Relaxed structures from a DFT study of the gas-phase reaction HfCpCl3 + SiCl(OSiH3)3 → HfCl4 + Si(OSiH3)3(cyclo[CHCHCHCHCH]); second reactant: a molecular model of a chloride, surface modeled: silica

They can include metastable forms and fragments. Learned potentials proposed many of the starting structures.

The reactants' complex (5 C, 4 Cl, 14 H, 1 Hf, 3 O and 4 Si atoms, singlet), relaxed in ωB97X-D3(BJ):
31
pbc="F F F"
Hf 2.718 0.795 0.17
C 2.742 -0.539 -1.913
H 2.864 -1.619 -1.825
C 1.505 0.162 -1.891
H 0.518 -0.284 -1.776
C 1.786 1.546 -1.993
H 1.051 2.35 -1.972
C 3.196 1.704 -2.073
H 3.731 2.653 -2.131
C 3.785 0.414 -2.038
H 4.852 0.197 -2.059
Cl 1.508 -0.888 1.305
Cl 2.03 2.851 1.066
Cl 4.899 0.53 1.003
Si -4.839 0.827 0.288
H -4.892 1.823 -0.81
H -4.598 1.521 1.579
H -6.111 0.071 0.347
O -3.623 -0.249 0
Si -2.058 -0.327 0.381
Cl -1.223 1.498 -0.039
O -1.343 -1.437 -0.539
Si -0.711 -2.956 -0.427
H -1.632 -3.893 -1.115
H -0.552 -3.356 0.99
H 0.598 -2.962 -1.122
O -1.867 -0.636 1.945
Si -1.213 -0.068 3.35
H -2.334 0.295 4.253
H -0.378 1.125 3.083
H -0.411 -1.149 3.965
